MgTl2P2 (P63/mmc)

MgTl2P2 was derived from MgIn2P2 (P63/mmc; itself a constructed crystal) by replacing In by Tl.

The geometry is from r2SCAN (VASP, 450 eV cutoff) under symmetry constraints. Values from PBEsol (VASP), the machine-learned potential PET-OMAD-S and MS1 (VASP) follow a separate relaxation.

Computing times, on virtual CPUs of a shared Intel Xeon server
Method | k-points | One run
r2SCAN (VASP) | 10×10×2 | not given
r2SCAN (GPAW) | 10×10×2 | 7.8 min on 8 CPUs
PBEsol (VASP) | 10×10×2 | not given
MS1 (VASP) | 10×10×2 | not given
r2SCAN+rVV10 (VASP) | 10×10×2 | not given
HSE06 (VASP) | 10×10×2 | not given
PET-OMAD-S | n/a | under 1 s on 1 CPU
One run is the wall time to compute the 10-atom cell from scratch, at fixed geometry with those k-points, plus any analysis of its bands, orbitals and charges, which differs between methods. HSE06 (VASP) takes its exact exchange from every second k-point along each axis.

The formation energy's elemental references include orthorhombic P. MS1 is a meta-GGA “made simple”, with one fitted parameter. The density of states is a broadened average over interpolated bands, and can be 20% or more from the value at the Fermi level itself.

Property | r2SCAN | PBEsol | PET-OMAD-S | MS1
Formation energy (eV/atom) | −0.104 | −0.049 | −0.043 | −0.043
Volume per atom (Å³) | 24.15 | 23.72 | 23.80 | 24.15
Bulk modulus (GPa) | 51 | 51 | 49 | n/a
Density of states at E_F (states/eV per atom) | 0.16 | 0.22 | n/a | 0.17
Shear modulus (GPa) | 24 | 22 | 19 | n/a
Debye temperature from elasticity (K) | 215 | 206 | 191 | n/a
Highest phonon at Γ (cm⁻¹) | n/a | 229 | 224 | n/a

It has no band gap in r2SCAN. It has none in HSE06 either.

At 0 K, PBEsol finds no imaginary vibration at the zone centre.

The crystal is hexagonal (P63/mmc). Its primitive cell in extended XYZ format, in Å:
10
Lattice="4.0244 0 0 -2.0122 3.4852 0 0 0 17.2156" pbc="T T T"
Mg 0 0 0
Mg 0 0 8.608
P 0 2.323 10.097
P 2.012 1.162 7.119
P 2.012 1.162 1.489
P 0 2.323 15.727
Tl 0 2.323 2.852
Tl 2.012 1.162 14.364
Tl 2.012 1.162 11.46
Tl 0 2.323 5.756